Relaxed structures from a DFT study of AlH(CH3)2Cl adsorbed on Al/Ni-terminated NiAl(110)

They can include metastable forms and reference structures, such as a clean host or a free molecule. Learned potentials proposed many of the starting structures, and made any amorphous part.

A slab (Al33C2ClH7Ni32), relaxed in rev-vdW-DF2 with the first 32 atoms held:
75
Lattice="9.9787 0 0 -3.3262 9.408 0 0 0 25" pbc="T T F"
Ni 0 0 6
Al 2.495 0 6
Ni 4.989 0 6
Al 7.484 0 6
Al -0.832 2.352 6
Ni 1.663 2.352 6
Al 4.158 2.352 6
Ni 6.652 2.352 6
Ni -1.663 4.704 6
Al 0.832 4.704 6
Ni 3.326 4.704 6
Al 5.821 4.704 6
Al -2.495 7.056 6
Ni 0 7.056 6
Al 2.495 7.056 6
Ni 4.989 7.056 6
Al 0.832 1.176 8.037
Ni 3.326 1.176 8.037
Al 5.821 1.176 8.037
Ni 8.316 1.176 8.037
Ni 0 3.528 8.037
Al 2.495 3.528 8.037
Ni 4.989 3.528 8.037
Al 7.484 3.528 8.037
Al -0.832 5.88 8.037
Ni 1.663 5.88 8.037
Al 4.158 5.88 8.037
Ni 6.653 5.88 8.037
Ni -1.663 8.232 8.037
Al 0.832 8.232 8.037
Ni 3.326 8.232 8.037
Al 5.821 8.232 8.037
Al 4.162 2.356 10.048
Ni 6.653 2.353 10.016
Al 0.834 4.708 10.05
Al 5.821 4.706 10.047
Ni 8.308 4.707 10.017
Ni 0.001 7.055 10.015
Al 2.498 7.057 10.044
Ni 4.989 7.054 10.021
Al 7.48 7.051 10.042
Ni 1.67 9.404 10.018
Al 4.157 9.403 10.043
Ni 0.011 0.014 10.065
Ni 1.663 2.352 10.107
Al 9.144 2.351 10.053
Ni 3.318 4.691 10.059
Al -0.83 9.404 10.054
Ni 3.347 1.179 11.94
Ni -0.005 3.539 11.939
Ni -1.665 8.199 11.949
Ni 8.294 1.163 11.952
Ni 5 3.536 11.959
Ni 1.673 5.894 11.955
Ni 6.659 5.875 11.972
Ni 3.322 8.233 11.971
Al 5.813 8.216 12.148
Al 5.821 1.18 12.154
Al 7.489 3.524 12.157
Al -0.824 5.874 12.154
Al 4.169 5.891 12.15
Al 0.828 8.231 12.151
Al 0.828 1.159 12.284
Al 2.506 3.537 12.328
H 0.758 1.145 14.002
Cl 2.428 3.599 14.744
H 3.821 0.459 15.014
Al 1.545 1.579 15.464
H -0.632 8.7 15.741
C 3.032 0.342 15.774
H -0.645 2.701 16.215
C 0.07 2.004 16.679
H 3.494 0.509 16.761
H 9.494 1.095 16.96
H 0.434 2.468 17.609

A slab (Al33C2ClH7Ni32), relaxed in rev-vdW-DF2 with the first 32 atoms held:
75
Lattice="9.9787 0 0 -3.3262 9.408 0 0 0 25" pbc="T T F"
Ni 0 0 6
Al 2.495 0 6
Ni 4.989 0 6
Al 7.484 0 6
Al -0.832 2.352 6
Ni 1.663 2.352 6
Al 4.158 2.352 6
Ni 6.652 2.352 6
Ni -1.663 4.704 6
Al 0.832 4.704 6
Ni 3.326 4.704 6
Al 5.821 4.704 6
Al -2.495 7.056 6
Ni 0 7.056 6
Al 2.495 7.056 6
Ni 4.989 7.056 6
Al 0.832 1.176 8.037
Ni 3.326 1.176 8.037
Al 5.821 1.176 8.037
Ni 8.316 1.176 8.037
Ni 0 3.528 8.037
Al 2.495 3.528 8.037
Ni 4.989 3.528 8.037
Al 7.484 3.528 8.037
Al -0.832 5.88 8.037
Ni 1.663 5.88 8.037
Al 4.158 5.88 8.037
Ni 6.653 5.88 8.037
Ni -1.663 8.232 8.037
Al 0.832 8.232 8.037
Ni 3.326 8.232 8.037
Al 5.821 8.232 8.037
Ni 0.005 0.004 10.029
Ni 4.996 0.008 10.029
Al -0.823 2.347 10.041
Al 4.167 2.356 10.03
Ni 8.306 4.698 10.025
Ni 4.988 7.045 10.04
Ni -0.006 7.059 10.026
Al 2.491 7.054 10.037
Al 4.173 9.403 10.044
Al 2.497 0.003 10.068
Ni 1.697 2.373 10.087
Ni 6.638 2.361 10.055
Al 0.82 4.707 10.056
Ni 3.312 4.668 10.083
Al 5.814 4.702 10.053
Al 7.483 7.052 10.069
Ni 1.652 5.905 11.95
Ni 3.368 1.22 11.977
Ni 8.344 1.174 11.969
Ni -0.017 3.517 11.961
Ni 6.644 5.847 11.989
Ni -1.657 8.224 11.987
Ni 3.335 8.213 11.959
Al 5.892 1.121 12.116
Ni 4.995 3.534 12.05
Al 4.149 5.887 12.131
Al 0.848 1.163 12.156
Al 7.502 3.515 12.155
Al -0.836 5.876 12.162
Al 0.831 8.238 12.153
Al 5.837 8.227 12.153
Al 2.432 3.574 12.369
H 4.447 2.181 12.882
Al 4.923 4.227 14.5
Cl 2.628 3.594 14.729
H 4.104 6.758 14.823
H 5.736 1.855 15.229
C 4.856 6.068 15.239
H 5.84 6.56 15.166
H 7.053 3.038 15.394
C 5.966 2.894 15.513
H 4.614 5.944 16.311
H 5.736 3.005 16.587

A slab (Al33C2ClH7Ni32), relaxed in rev-vdW-DF2 with the first 32 atoms held:
75
Lattice="9.9787 0 0 -3.3262 9.408 0 0 0 25" pbc="T T F"
Ni 0 0 6
Al 2.495 0 6
Ni 4.989 0 6
Al 7.484 0 6
Al -0.832 2.352 6
Ni 1.663 2.352 6
Al 4.158 2.352 6
Ni 6.652 2.352 6
Ni -1.663 4.704 6
Al 0.832 4.704 6
Ni 3.326 4.704 6
Al 5.821 4.704 6
Al -2.495 7.056 6
Ni 0 7.056 6
Al 2.495 7.056 6
Ni 4.989 7.056 6
Al 0.832 1.176 8.037
Ni 3.326 1.176 8.037
Al 5.821 1.176 8.037
Ni 8.316 1.176 8.037
Ni 0 3.528 8.037
Al 2.495 3.528 8.037
Ni 4.989 3.528 8.037
Al 7.484 3.528 8.037
Al -0.832 5.88 8.037
Ni 1.663 5.88 8.037
Al 4.158 5.88 8.037
Ni 6.653 5.88 8.037
Ni -1.663 8.232 8.037
Al 0.832 8.232 8.037
Ni 3.326 8.232 8.037
Al 5.821 8.232 8.037
Ni 6.653 2.367 10.007
Ni -1.659 4.705 10.022
Al 0.841 4.704 10.039
Ni 3.338 4.709 10.019
Al 5.829 4.713 10.037
Ni -0.008 7.045 10.016
Al 7.474 7.047 10.037
Al 2.49 7.054 10.048
Ni 4.979 7.054 10.025
Al 4.155 9.403 10.034
Ni 0.012 0.007 10.067
Al 2.509 0.011 10.102
Ni 4.983 0.002 10.06
Ni 1.661 2.327 10.108
Al 4.149 2.341 10.081
Al -0.829 2.354 10.059
Ni 8.298 1.153 11.944
Ni 0.022 3.551 11.957
Ni 5.031 3.574 11.95
Ni 1.664 5.877 11.977
Ni 6.655 5.869 11.973
Ni -1.688 8.164 11.951
Ni 3.316 8.232 11.969
Ni 3.368 1.181 12.096
Al 5.871 1.192 12.108
Al 2.514 3.572 12.122
Al 0.826 8.189 12.127
Al 5.8 8.207 12.148
Al 7.506 3.521 12.162
Al -0.828 5.861 12.167
Al 4.157 5.888 12.173
Al 0.808 1.154 12.262
H 0.659 1.19 13.967
Cl 3.612 1.288 14.506
H -1.53 7.694 14.867
Al 1.554 0.808 15.392
C -1.902 8.288 15.717
H 7.036 7.974 15.902
H 1.167 3.234 16.174
C 1.073 2.24 16.638
H -1.311 8.002 16.604
H 0.033 2.132 16.984
H 1.719 2.228 17.53

A slab (Al33C2ClH7Ni32), relaxed in rev-vdW-DF2 with the first 32 atoms held:
75
Lattice="9.9787 0 0 -3.3262 9.408 0 0 0 25" pbc="T T F"
Ni 0 0 6
Al 2.495 0 6
Ni 4.989 0 6
Al 7.484 0 6
Al -0.832 2.352 6
Ni 1.663 2.352 6
Al 4.158 2.352 6
Ni 6.652 2.352 6
Ni -1.663 4.704 6
Al 0.832 4.704 6
Ni 3.326 4.704 6
Al 5.821 4.704 6
Al -2.495 7.056 6
Ni 0 7.056 6
Al 2.495 7.056 6
Ni 4.989 7.056 6
Al 0.832 1.176 8.037
Ni 3.326 1.176 8.037
Al 5.821 1.176 8.037
Ni 8.316 1.176 8.037
Ni 0 3.528 8.037
Al 2.495 3.528 8.037
Ni 4.989 3.528 8.037
Al 7.484 3.528 8.037
Al -0.832 5.88 8.037
Ni 1.663 5.88 8.037
Al 4.158 5.88 8.037
Ni 6.653 5.88 8.037
Ni -1.663 8.232 8.037
Al 0.832 8.232 8.037
Ni 3.326 8.232 8.037
Al 5.821 8.232 8.037
Ni 9.973 0.004 10.026
Al 4.173 2.347 10.044
Ni 1.67 2.359 10.029
Ni 6.657 2.356 10.029
Al 0.84 4.708 10.03
Al 5.83 4.699 10.041
Ni 4.979 7.05 10.025
Al -0.835 9.406 10.037
Ni 1.662 9.397 10.04
Al -0.829 2.355 10.068
Ni -1.63 4.725 10.087
Ni 3.312 4.713 10.055
Ni -0.014 7.021 10.083
Al 2.488 7.054 10.053
Al 7.473 7.059 10.056
Al 4.157 9.404 10.069
Ni -1.674 8.258 11.949
Ni 3.335 1.157 11.96
Ni 8.321 1.169 11.987
Ni 5.017 3.526 11.969
Ni 0.042 3.572 11.977
Ni 1.669 5.885 12.05
Ni 6.635 5.869 11.961
Ni 3.318 8.199 11.989
Al 2.565 3.473 12.116
Al 0.823 8.239 12.132
Al 0.831 1.183 12.154
Al 5.837 1.171 12.154
Al 7.5 3.515 12.156
Al 4.175 5.868 12.155
Al 5.817 8.228 12.162
Al -0.894 5.926 12.368
H 1.117 4.535 12.88
Al 1.598 6.572 14.502
Cl -0.699 5.949 14.729
H 0.788 9.104 14.831
H 2.399 4.195 15.229
C 1.538 8.412 15.244
H 2.524 8.901 15.17
H 3.722 5.371 15.392
C 2.635 5.232 15.513
H 1.298 8.287 16.316
H 2.406 5.345 16.587

A slab (Al33C2ClH7Ni32), relaxed in rev-vdW-DF2 with the first 32 atoms held:
75
Lattice="9.9787 0 0 -3.3262 9.408 0 0 0 25" pbc="T T F"
Ni 0 0 6
Al 2.495 0 6
Ni 4.989 0 6
Al 7.484 0 6
Al -0.832 2.352 6
Ni 1.663 2.352 6
Al 4.158 2.352 6
Ni 6.652 2.352 6
Ni -1.663 4.704 6
Al 0.832 4.704 6
Ni 3.326 4.704 6
Al 5.821 4.704 6
Al -2.495 7.056 6
Ni 0 7.056 6
Al 2.495 7.056 6
Ni 4.989 7.056 6
Al 0.832 1.176 8.037
Ni 3.326 1.176 8.037
Al 5.821 1.176 8.037
Ni 8.316 1.176 8.037
Ni 0 3.528 8.037
Al 2.495 3.528 8.037
Ni 4.989 3.528 8.037
Al 7.484 3.528 8.037
Al -0.832 5.88 8.037
Ni 1.663 5.88 8.037
Al 4.158 5.88 8.037
Ni 6.653 5.88 8.037
Ni -1.663 8.232 8.037
Al 0.832 8.232 8.037
Ni 3.326 8.232 8.037
Al 5.821 8.232 8.037
Al 2.499 0.003 10.043
Ni 4.991 0.001 10.021
Al 7.482 -0.001 10.047
Ni 1.669 2.347 10.018
Al 4.158 2.348 10.044
Al 9.145 2.346 10.048
Ni 3.328 4.703 10.015
Al 5.818 4.7 10.05
Al 2.498 7.061 10.042
Ni 4.983 7.062 10.017
Ni 6.652 9.407 10.016
Ni 6.662 2.364 10.059
Ni -1.663 4.704 10.107
Al 0.836 4.704 10.054
Ni -0.01 7.041 10.065
Al -2.495 7.059 10.053
Ni 0.005 3.508 11.941
Ni 1.692 5.892 11.95
Ni 6.64 5.881 11.939
Ni 3.323 1.179 11.971
Ni 8.312 1.163 11.959
Ni 4.979 3.514 11.955
Ni 3.333 8.228 11.972
Ni -1.658 8.257 11.952
Al 5.814 1.162 12.15
Al 0.843 8.245 12.148
Al 0.828 1.175 12.155
Al 2.494 3.531 12.152
Al 4.165 5.874 12.155
Al 5.826 8.229 12.157
Al 7.479 3.514 12.326
Al -0.817 5.889 12.285
H -0.829 5.957 14.003
Cl 7.394 3.558 14.742
H 0.842 3.34 15.056
Al -1.002 5.087 15.472
C 0.662 4.114 15.819
H 1.532 4.792 15.815
H 7.156 6.768 16.161
C -1.933 6.342 16.651
H 0.637 3.613 16.8
H -1.278 7.18 16.938
H 7.712 5.852 17.58
